Relaxed structures from a DFT study of SiH4 adsorbed on bare Ti(0001)

They can include metastable forms and reference structures, such as a clean host or a free molecule. Learned potentials proposed many of the starting structures, and made any amorphous part.

A slab (H4SiTi64, net moment 6.9 μB), relaxed in r2SCAN+rVV10 with the first 32 atoms held:
69
Lattice="11.7103 0 0 -5.8552 10.1414 0 0 0 24" pbc="T T F"
Ti 0 1.69 5
Ti 2.928 1.69 5
Ti 5.855 1.69 5
Ti 8.783 1.69 5
Ti -1.464 4.226 5
Ti 1.464 4.226 5
Ti 4.391 4.226 5
Ti 7.319 4.226 5
Ti -2.928 6.761 5
Ti 0 6.761 5
Ti 2.928 6.761 5
Ti 5.855 6.761 5
Ti -4.391 9.296 5
Ti -1.464 9.296 5
Ti 1.464 9.296 5
Ti 4.391 9.296 5
Ti 1.464 0.845 7.313
Ti 4.391 0.845 7.313
Ti 7.319 0.845 7.313
Ti 10.246 0.845 7.313
Ti 0 3.381 7.313
Ti 2.928 3.381 7.313
Ti 5.855 3.381 7.313
Ti 8.783 3.381 7.313
Ti -1.464 5.916 7.313
Ti 1.464 5.916 7.313
Ti 4.391 5.916 7.313
Ti 7.319 5.916 7.313
Ti -2.928 8.451 7.313
Ti 0 8.451 7.313
Ti 2.928 8.451 7.313
Ti 5.855 8.451 7.313
Ti -4.397 9.299 9.649
Ti -0.034 6.776 9.746
Ti -1.447 9.324 9.746
Ti -0.038 1.683 9.765
Ti 2.973 1.691 9.776
Ti 5.866 1.666 9.788
Ti 8.785 1.684 9.786
Ti -1.421 4.227 9.771
Ti 1.47 4.177 9.772
Ti 4.356 4.24 9.776
Ti 7.328 4.243 9.785
Ti -2.94 6.721 9.759
Ti 5.889 6.723 9.768
Ti 2.967 6.798 9.768
Ti 1.485 9.27 9.785
Ti 4.375 9.318 9.765
Ti 1.463 0.854 11.917
Ti 5.84 3.38 11.94
Ti 8.801 3.389 11.95
Ti 1.468 5.921 11.893
Ti 5.844 8.442 11.915
Ti -2.934 8.454 11.881
Ti 4.384 0.82 12.029
Ti 7.347 0.819 12.002
Ti 10.236 0.823 12.039
Ti 0.029 3.346 12.011
Ti 2.905 3.36 12.017
Ti -1.461 5.91 11.964
Ti 7.329 5.946 12.048
Ti 4.396 5.95 11.994
Ti -0.003 8.451 11.952
Ti 2.962 8.466 12.05
H 1.467 2.471 13.031
H 4.447 7.626 13.026
H 8.778 0.003 13.083
Si -4.362 9.269 13.798
H -4.377 9.273 15.293

A slab (H4SiTi64, net moment 6.2 μB), relaxed in r2SCAN+rVV10 with the first 32 atoms held:
69
Lattice="11.7103 0 0 -5.8552 10.1414 0 0 0 24" pbc="T T F"
Ti 0 1.69 5
Ti 2.928 1.69 5
Ti 5.855 1.69 5
Ti 8.783 1.69 5
Ti -1.464 4.226 5
Ti 1.464 4.226 5
Ti 4.391 4.226 5
Ti 7.319 4.226 5
Ti -2.928 6.761 5
Ti 0 6.761 5
Ti 2.928 6.761 5
Ti 5.855 6.761 5
Ti -4.391 9.296 5
Ti -1.464 9.296 5
Ti 1.464 9.296 5
Ti 4.391 9.296 5
Ti 1.464 0.845 7.313
Ti 4.391 0.845 7.313
Ti 7.319 0.845 7.313
Ti 10.246 0.845 7.313
Ti 0 3.381 7.313
Ti 2.928 3.381 7.313
Ti 5.855 3.381 7.313
Ti 8.783 3.381 7.313
Ti -1.464 5.916 7.313
Ti 1.464 5.916 7.313
Ti 4.391 5.916 7.313
Ti 7.319 5.916 7.313
Ti -2.928 8.451 7.313
Ti 0 8.451 7.313
Ti 2.928 8.451 7.313
Ti 5.855 8.451 7.313
Ti 0.008 1.696 9.719
Ti 2.974 1.7 9.744
Ti 1.496 4.244 9.735
Ti -1.526 4.277 9.677
Ti -4.377 9.218 9.682
Ti 5.89 1.664 9.793
Ti 8.855 1.696 9.77
Ti 4.381 4.226 9.804
Ti 7.307 4.178 9.761
Ti -0.011 6.728 9.803
Ti -2.922 6.765 9.761
Ti 2.922 6.787 9.783
Ti 5.802 6.767 9.768
Ti -1.492 9.3 9.795
Ti 1.473 9.305 9.769
Ti 4.44 9.37 9.839
Ti 1.486 0.704 11.874
Ti -0.113 3.487 11.866
Ti 7.285 5.885 11.912
Ti 4.405 0.852 12.004
Ti 7.425 0.878 12.002
Ti 2.82 3.312 12.027
Ti 5.82 3.356 11.98
Ti 8.806 3.378 12.012
Ti -1.5 5.898 11.995
Ti 1.477 5.898 12.003
Ti 4.351 5.911 11.988
Ti -2.946 8.44 11.993
Ti 0.007 8.462 11.957
Ti 2.962 8.479 11.97
Ti 5.912 8.453 12.004
Ti 10.354 0.977 12.132
H -1.468 4.249 13.019
H -4.354 9.291 13.029
H 8.803 1.745 13.096
Si 1.038 2.301 13.745
H 0.987 2.308 15.239

A slab (H4SiTi64, net moment 5.8 μB), relaxed in r2SCAN+rVV10 with the first 32 atoms held:
69
Lattice="11.7103 0 0 -5.8552 10.1414 0 0 0 24" pbc="T T F"
Ti 0 1.69 5
Ti 2.928 1.69 5
Ti 5.855 1.69 5
Ti 8.783 1.69 5
Ti -1.464 4.226 5
Ti 1.464 4.226 5
Ti 4.391 4.226 5
Ti 7.319 4.226 5
Ti -2.928 6.761 5
Ti 0 6.761 5
Ti 2.928 6.761 5
Ti 5.855 6.761 5
Ti -4.391 9.296 5
Ti -1.464 9.296 5
Ti 1.464 9.296 5
Ti 4.391 9.296 5
Ti 1.464 0.845 7.313
Ti 4.391 0.845 7.313
Ti 7.319 0.845 7.313
Ti 10.246 0.845 7.313
Ti 0 3.381 7.313
Ti 2.928 3.381 7.313
Ti 5.855 3.381 7.313
Ti 8.783 3.381 7.313
Ti -1.464 5.916 7.313
Ti 1.464 5.916 7.313
Ti 4.391 5.916 7.313
Ti 7.319 5.916 7.313
Ti -2.928 8.451 7.313
Ti 0 8.451 7.313
Ti 2.928 8.451 7.313
Ti 5.855 8.451 7.313
Ti 8.743 1.695 9.743
Ti 2.943 6.651 9.686
Ti 1.384 9.329 9.714
Ti 4.404 9.331 9.695
Ti 0.058 1.73 9.754
Ti 2.956 1.66 9.779
Ti 5.906 1.683 9.803
Ti -1.418 4.184 9.788
Ti 1.46 4.207 9.772
Ti 4.443 4.223 9.793
Ti 7.344 4.263 9.768
Ti -2.929 6.771 9.761
Ti 0.066 6.784 9.771
Ti 5.816 6.838 9.834
Ti -4.436 9.301 9.754
Ti -1.501 9.252 9.777
Ti 2.857 8.319 11.748
Ti 10.291 0.966 11.9
Ti -1.453 5.939 11.922
Ti 1.484 0.848 12.035
Ti 4.464 0.816 11.958
Ti 2.931 3.351 11.973
Ti 5.922 3.365 11.977
Ti 8.82 3.386 11.986
Ti 1.475 5.889 11.962
Ti 4.378 5.925 12.012
Ti 7.297 5.939 11.965
Ti -0.027 8.446 11.987
Ti -3.037 8.481 11.994
Ti 7.481 0.73 12.077
Ti 0.046 3.376 12.054
Ti 5.751 8.602 12.111
H -1.432 2.553 13.028
H 1.516 2.533 13.067
H -4.403 9.335 13.089
Si 3.685 9.498 13.723
H 3.629 9.608 15.214

A slab (H4SiTi64, net moment 6.1 μB), relaxed in r2SCAN+rVV10 with the first 32 atoms held:
69
Lattice="11.7103 0 0 -5.8552 10.1414 0 0 0 24" pbc="T T F"
Ti 0 1.69 5
Ti 2.928 1.69 5
Ti 5.855 1.69 5
Ti 8.783 1.69 5
Ti -1.464 4.226 5
Ti 1.464 4.226 5
Ti 4.391 4.226 5
Ti 7.319 4.226 5
Ti -2.928 6.761 5
Ti 0 6.761 5
Ti 2.928 6.761 5
Ti 5.855 6.761 5
Ti -4.391 9.296 5
Ti -1.464 9.296 5
Ti 1.464 9.296 5
Ti 4.391 9.296 5
Ti 1.464 0.845 7.313
Ti 4.391 0.845 7.313
Ti 7.319 0.845 7.313
Ti 10.246 0.845 7.313
Ti 0 3.381 7.313
Ti 2.928 3.381 7.313
Ti 5.855 3.381 7.313
Ti 8.783 3.381 7.313
Ti -1.464 5.916 7.313
Ti 1.464 5.916 7.313
Ti 4.391 5.916 7.313
Ti 7.319 5.916 7.313
Ti -2.928 8.451 7.313
Ti 0 8.451 7.313
Ti 2.928 8.451 7.313
Ti 5.855 8.451 7.313
Ti -0.04 1.702 9.746
Ti 2.927 1.694 9.719
Ti 1.433 4.245 9.735
Ti 4.46 4.277 9.675
Ti -4.4 9.217 9.681
Ti 5.785 1.694 9.772
Ti 8.751 1.662 9.792
Ti -1.447 4.221 9.803
Ti 7.337 4.178 9.762
Ti 2.945 6.726 9.804
Ti -2.872 6.766 9.768
Ti 0.009 6.788 9.782
Ti 5.853 6.765 9.758
Ti 1.463 9.303 9.768
Ti 4.426 9.299 9.796
Ti -1.508 9.372 9.842
Ti 1.441 0.699 11.873
Ti 3.043 3.489 11.861
Ti 7.352 5.886 11.913
Ti 7.214 0.872 12.001
Ti 10.233 0.851 12.004
Ti 0.113 3.309 12.032
Ti 5.832 3.375 12.014
Ti 8.818 3.355 11.977
Ti -1.423 5.909 11.985
Ti 1.452 5.898 12.002
Ti 4.433 5.895 11.992
Ti 5.878 8.435 11.992
Ti -2.98 8.451 12.005
Ti -0.029 8.479 11.969
Ti 2.925 8.46 11.957
Ti 4.282 0.979 12.139
H 4.395 4.249 13.017
H -4.426 9.286 13.028
H 5.84 1.74 13.098
Si 1.905 2.292 13.743
H 1.969 2.301 15.237

A slab (H4SiTi64, net moment 7 μB), relaxed in r2SCAN+rVV10 with the first 32 atoms held:
69
Lattice="11.7103 0 0 -5.8552 10.1414 0 0 0 24" pbc="T T F"
Ti 0 1.69 5
Ti 2.928 1.69 5
Ti 5.855 1.69 5
Ti 8.783 1.69 5
Ti -1.464 4.226 5
Ti 1.464 4.226 5
Ti 4.391 4.226 5
Ti 7.319 4.226 5
Ti -2.928 6.761 5
Ti 0 6.761 5
Ti 2.928 6.761 5
Ti 5.855 6.761 5
Ti -4.391 9.296 5
Ti -1.464 9.296 5
Ti 1.464 9.296 5
Ti 4.391 9.296 5
Ti 1.464 0.845 7.313
Ti 4.391 0.845 7.313
Ti 7.319 0.845 7.313
Ti 10.246 0.845 7.313
Ti 0 3.381 7.313
Ti 2.928 3.381 7.313
Ti 5.855 3.381 7.313
Ti 8.783 3.381 7.313
Ti -1.464 5.916 7.313
Ti 1.464 5.916 7.313
Ti 4.391 5.916 7.313
Ti 7.319 5.916 7.313
Ti -2.928 8.451 7.313
Ti 0 8.451 7.313
Ti 2.928 8.451 7.313
Ti 5.855 8.451 7.313
Ti 2.934 1.671 9.65
Ti 1.43 4.218 9.744
Ti 2.937 6.715 9.746
Ti 8.791 1.644 9.775
Ti -0.02 1.726 9.777
Ti 5.872 1.732 9.77
Ti -1.442 4.237 9.789
Ti 4.437 4.229 9.756
Ti 7.302 4.216 9.785
Ti -2.92 6.754 9.785
Ti 0.014 6.789 9.786
Ti 5.838 6.791 9.771
Ti -4.366 9.262 9.765
Ti -1.466 9.269 9.766
Ti 1.416 9.303 9.768
Ti 4.435 9.318 9.773
Ti 1.457 0.837 11.919
Ti 4.403 0.839 11.922
Ti 2.929 3.373 11.875
Ti 8.791 3.361 11.939
Ti 1.466 5.909 11.95
Ti 7.306 5.921 11.95
Ti 2.923 8.446 11.894
Ti 7.287 0.828 11.993
Ti 10.276 0.833 12.016
Ti 0.029 3.385 12.033
Ti 5.823 3.372 12.049
Ti -1.454 5.949 12.002
Ti 4.398 5.916 11.963
Ti -2.902 8.447 12.034
Ti 5.871 8.489 12.012
Ti -0.029 8.47 12.051
H 0.055 0.029 13.031
H 5.813 0.033 13.028
H -1.465 7.596 13.081
Si 2.93 1.744 13.799
H 2.93 1.736 15.295

A slab (H4SiTi64, net moment 7 μB), relaxed in r2SCAN+rVV10 with the first 32 atoms held:
69
Lattice="11.7103 0 0 -5.8552 10.1414 0 0 0 24" pbc="T T F"
Ti 0 1.69 5
Ti 2.928 1.69 5
Ti 5.855 1.69 5
Ti 8.783 1.69 5
Ti -1.464 4.226 5
Ti 1.464 4.226 5
Ti 4.391 4.226 5
Ti 7.319 4.226 5
Ti -2.928 6.761 5
Ti 0 6.761 5
Ti 2.928 6.761 5
Ti 5.855 6.761 5
Ti -4.391 9.296 5
Ti -1.464 9.296 5
Ti 1.464 9.296 5
Ti 4.391 9.296 5
Ti 1.464 0.845 7.313
Ti 4.391 0.845 7.313
Ti 7.319 0.845 7.313
Ti 10.246 0.845 7.313
Ti 0 3.381 7.313
Ti 2.928 3.381 7.313
Ti 5.855 3.381 7.313
Ti 8.783 3.381 7.313
Ti -1.464 5.916 7.313
Ti 1.464 5.916 7.313
Ti 4.391 5.916 7.313
Ti 7.319 5.916 7.313
Ti -2.928 8.451 7.313
Ti 0 8.451 7.313
Ti 2.928 8.451 7.313
Ti 5.855 8.451 7.313
Ti 0.004 1.674 9.649
Ti 1.501 4.222 9.743
Ti 0.001 6.718 9.746
Ti 5.851 1.647 9.775
Ti 2.953 1.725 9.778
Ti 8.771 1.738 9.769
Ti -1.505 4.229 9.757
Ti 4.379 4.242 9.788
Ti 7.346 4.217 9.786
Ti -2.901 6.796 9.771
Ti 2.921 6.789 9.785
Ti 5.854 6.758 9.786
Ti -4.409 9.264 9.766
Ti -1.499 9.321 9.773
Ti 1.519 9.306 9.768
Ti 4.402 9.27 9.763
Ti 1.47 0.841 11.921
Ti 10.234 0.84 11.916
Ti 0.002 3.374 11.875
Ti 5.85 3.365 11.939
Ti 1.466 5.91 11.949
Ti 7.337 5.926 11.949
Ti 0.008 8.449 11.895
Ti 4.363 0.835 12.017
Ti 7.351 0.831 11.992
Ti 2.902 3.388 12.029
Ti -1.466 5.918 11.963
Ti 4.385 5.952 12.002
Ti -2.941 8.493 12.013
Ti 2.957 8.473 12.049
Ti 5.83 8.45 12.034
Ti 8.819 3.373 12.052
H 2.874 0.033 13.033
H 8.828 0.037 13.025
H 4.394 7.599 13.081
Si -0.014 1.741 13.798
H -0.02 1.731 15.293

A slab (H4SiTi64, net moment 6.3 μB), relaxed in r2SCAN+rVV10 with the first 32 atoms held:
69
Lattice="11.7103 0 0 -5.8552 10.1414 0 0 0 24" pbc="T T F"
Ti 0 1.69 5
Ti 2.93 1.69 5
Ti 5.86 1.69 5
Ti 8.78 1.69 5
Ti -1.46 4.23 5
Ti 1.46 4.23 5
Ti 4.39 4.23 5
Ti 7.32 4.23 5
Ti -2.93 6.76 5
Ti 0 6.76 5
Ti 2.93 6.76 5
Ti 5.86 6.76 5
Ti -4.39 9.3 5
Ti -1.46 9.3 5
Ti 1.46 9.3 5
Ti 4.39 9.3 5
Ti 1.46 0.84 7.31
Ti 4.39 0.84 7.31
Ti 7.32 0.84 7.31
Ti 10.25 0.84 7.31
Ti 0 3.38 7.31
Ti 2.93 3.38 7.31
Ti 5.86 3.38 7.31
Ti 8.78 3.38 7.31
Ti -1.46 5.92 7.31
Ti 1.46 5.92 7.31
Ti 4.39 5.92 7.31
Ti 7.32 5.92 7.31
Ti -2.93 8.45 7.31
Ti 0 8.45 7.31
Ti 2.93 8.45 7.31
Ti 5.86 8.45 7.31
Ti 2.926 1.688 9.716
Ti 5.874 1.682 9.73
Ti 4.402 4.249 9.729
Ti 7.36 4.247 9.709
Ti 1.417 4.252 9.743
Ti -1.461 9.229 9.689
Ti 1.451 9.318 9.748
Ti 0.041 1.689 9.8
Ti 8.753 1.688 9.811
Ti -1.471 4.179 9.767
Ti 2.935 6.75 9.803
Ti 5.854 6.747 9.808
Ti -2.963 6.775 9.761
Ti 0.03 6.784 9.759
Ti -4.359 9.326 9.827
Ti 4.395 9.288 9.77
Ti 4.382 0.745 11.899
Ti 2.915 3.404 11.896
Ti 5.897 3.399 11.933
Ti -1.459 5.918 11.9
Ti 10.262 0.857 11.96
Ti -0.013 3.385 11.981
Ti 8.725 3.398 12.01
Ti 1.457 5.915 11.975
Ti 4.381 5.882 12.032
Ti 7.323 5.873 12.003
Ti -2.87 8.441 12.004
Ti 5.87 8.45 11.977
Ti 0.008 8.494 12.008
Ti 2.882 8.486 11.99
Ti 7.256 0.822 12.058
Ti 1.54 0.907 12.057
H 7.277 4.212 13.048
H -1.444 9.307 13.03
H 1.448 9.28 13.08
Si 4.351 2.46 13.771
H 4.353 2.444 15.266

A slab (H4SiTi64, net moment 10.2 μB), relaxed in rev-vdW-DF2 with the first 32 atoms held:
69
Lattice="11.6682 0 0 -5.8341 10.1049 0 0 0 23.9136" pbc="T T F"
Ti 0 1.684 4.982
Ti 2.917 1.684 4.982
Ti 5.834 1.684 4.982
Ti 8.751 1.684 4.982
Ti -1.459 4.211 4.982
Ti 1.459 4.211 4.982
Ti 4.375 4.211 4.982
Ti 7.293 4.211 4.982
Ti -2.917 6.737 4.982
Ti 0 6.737 4.982
Ti 2.917 6.737 4.982
Ti 5.834 6.737 4.982
Ti -4.375 9.262 4.982
Ti -1.459 9.262 4.982
Ti 1.459 9.262 4.982
Ti 4.375 9.262 4.982
Ti 1.459 0.842 7.287
Ti 4.375 0.842 7.287
Ti 7.293 0.842 7.287
Ti 10.209 0.842 7.287
Ti 0 3.369 7.287
Ti 2.918 3.369 7.287
Ti 5.834 3.369 7.287
Ti 8.751 3.369 7.287
Ti -1.459 5.895 7.287
Ti 1.459 5.895 7.287
Ti 4.375 5.895 7.287
Ti 7.293 5.895 7.287
Ti -2.917 8.421 7.287
Ti 0 8.421 7.287
Ti 2.918 8.421 7.287
Ti 5.834 8.421 7.287
Ti -2.924 6.62 9.639
Ti -4.425 9.291 9.593
Ti -1.39 9.323 9.627
Ti 2.956 1.644 9.696
Ti -0.045 1.695 9.675
Ti 5.79 1.694 9.673
Ti 8.736 1.688 9.685
Ti 1.465 4.125 9.685
Ti -1.398 4.229 9.666
Ti 4.319 4.227 9.653
Ti 7.234 4.234 9.684
Ti 5.901 6.727 9.699
Ti -0.08 6.761 9.677
Ti 2.974 6.796 9.679
Ti 1.476 9.21 9.689
Ti 4.343 9.292 9.702
Ti 1.473 5.894 11.735
Ti -2.895 8.391 11.675
Ti 7.281 0.804 11.828
Ti 5.807 3.36 11.822
Ti 8.766 3.419 11.788
Ti 4.376 0.779 11.918
Ti 1.439 0.867 11.857
Ti 10.17 0.859 11.907
Ti 2.921 3.338 11.881
Ti 0.014 3.362 11.896
Ti -1.455 5.871 11.898
Ti 4.382 5.904 11.854
Ti 7.347 5.916 11.927
Ti 0.001 8.404 11.854
Ti 2.933 8.427 11.941
Ti 5.819 8.417 11.871
H 1.464 2.506 12.942
H 4.401 7.564 12.943
H 8.712 0.029 12.955
Si -4.183 9.169 13.68
H -4.11 9.131 15.183

A slab (H4SiTi64, net moment 3.3 μB), relaxed in vdW-DF2 with the first 32 atoms held:
69
Lattice="11.8977 0 0 -5.9488 10.3037 0 0 0 24.384" pbc="T T F"
Ti 0 1.717 5.08
Ti 2.975 1.717 5.08
Ti 5.949 1.717 5.08
Ti 8.924 1.717 5.08
Ti -1.487 4.294 5.08
Ti 1.487 4.294 5.08
Ti 4.461 4.294 5.08
Ti 7.436 4.294 5.08
Ti -2.975 6.869 5.08
Ti 0 6.869 5.08
Ti 2.975 6.869 5.08
Ti 5.949 6.869 5.08
Ti -4.461 9.445 5.08
Ti -1.487 9.445 5.08
Ti 1.487 9.445 5.08
Ti 4.461 9.445 5.08
Ti 1.487 0.859 7.43
Ti 4.461 0.859 7.43
Ti 7.436 0.859 7.43
Ti 10.41 0.859 7.43
Ti 0 3.435 7.43
Ti 2.975 3.435 7.43
Ti 5.949 3.435 7.43
Ti 8.924 3.435 7.43
Ti -1.487 6.011 7.43
Ti 1.487 6.011 7.43
Ti 4.461 6.011 7.43
Ti 7.436 6.011 7.43
Ti -2.975 8.586 7.43
Ti 0 8.586 7.43
Ti 2.975 8.586 7.43
Ti 5.949 8.586 7.43
Ti 5.934 1.706 9.846
Ti 4.411 4.308 9.847
Ti -2.986 6.802 9.843
Ti -4.483 9.46 9.805
Ti -1.456 9.488 9.832
Ti -0.028 1.721 9.862
Ti 3.016 1.703 9.888
Ti 8.918 1.719 9.873
Ti 1.495 4.223 9.877
Ti -1.442 4.307 9.852
Ti 7.415 4.313 9.858
Ti 5.993 6.843 9.888
Ti -0.06 6.886 9.857
Ti 3.024 6.923 9.864
Ti 1.506 9.412 9.879
Ti 4.444 9.466 9.892
Ti 5.929 3.425 12.028
Ti 8.948 3.473 12.032
Ti 1.5 6.019 11.978
Ti -2.952 8.566 11.994
Ti 4.501 0.828 12.117
Ti 7.442 0.829 12.072
Ti 1.48 0.886 12.103
Ti 10.387 0.869 12.128
Ti 0.011 3.421 12.117
Ti 2.977 3.424 12.121
Ti -1.477 5.987 12.102
Ti 4.448 6.014 12.094
Ti 7.485 6 12.128
Ti 0.007 8.568 12.067
Ti 5.94 8.562 12.112
Ti 2.993 8.59 12.162
H 8.908 0.018 13.177
H 1.493 2.571 13.163
H 4.479 7.71 13.165
Si -4.353 9.391 13.971
H -4.325 9.372 15.469

A slab (H4SiTi64, net moment 6.6 μB), relaxed in RPBE with the first 32 atoms held:
69
Lattice="11.8731 0 0 -5.9366 10.2824 0 0 0 24.3336" pbc="T T F"
Ti 0 1.714 5.069
Ti 2.969 1.714 5.069
Ti 5.936 1.714 5.069
Ti 8.905 1.714 5.069
Ti -1.484 4.285 5.069
Ti 1.484 4.285 5.069
Ti 4.452 4.285 5.069
Ti 7.421 4.285 5.069
Ti -2.969 6.855 5.069
Ti 0 6.855 5.069
Ti 2.969 6.855 5.069
Ti 5.936 6.855 5.069
Ti -4.452 9.425 5.069
Ti -1.484 9.425 5.069
Ti 1.484 9.425 5.069
Ti 4.452 9.425 5.069
Ti 1.484 0.857 7.415
Ti 4.452 0.857 7.415
Ti 7.421 0.857 7.415
Ti 10.388 0.857 7.415
Ti 0 3.428 7.415
Ti 2.969 3.428 7.415
Ti 5.936 3.428 7.415
Ti 8.905 3.428 7.415
Ti -1.484 5.998 7.415
Ti 1.484 5.998 7.415
Ti 4.452 5.998 7.415
Ti 7.421 5.998 7.415
Ti -2.969 8.569 7.415
Ti 0 8.569 7.415
Ti 2.969 8.569 7.415
Ti 5.936 8.569 7.415
Ti -2.984 6.803 9.841
Ti -0.049 6.875 9.835
Ti -4.465 9.433 9.768
Ti -1.463 9.464 9.829
Ti -0.047 1.712 9.854
Ti 3.02 1.714 9.864
Ti 5.938 1.687 9.867
Ti 8.903 1.706 9.863
Ti 1.491 4.217 9.859
Ti -1.433 4.29 9.858
Ti 4.402 4.304 9.86
Ti 7.419 4.312 9.864
Ti 5.976 6.818 9.858
Ti 3.019 6.906 9.856
Ti 1.508 9.394 9.873
Ti 4.433 9.452 9.858
Ti 1.48 0.883 12.048
Ti 5.922 3.426 12.027
Ti 8.919 3.439 12.029
Ti 1.489 6.002 11.973
Ti -2.966 8.562 11.987
Ti 0.002 8.56 12.045
Ti 4.454 0.833 12.114
Ti 7.446 0.829 12.086
Ti 10.361 0.847 12.126
Ti 0.03 3.405 12.108
Ti 2.948 3.412 12.112
Ti -1.475 5.992 12.061
Ti 4.452 6.029 12.087
Ti 7.437 6.014 12.128
Ti 2.999 8.583 12.149
Ti 5.917 8.553 12.054
H 1.487 2.534 13.147
H 4.486 7.717 13.144
H 8.894 0.008 13.181
Si -4.4 9.399 13.923
H -4.39 9.392 15.433
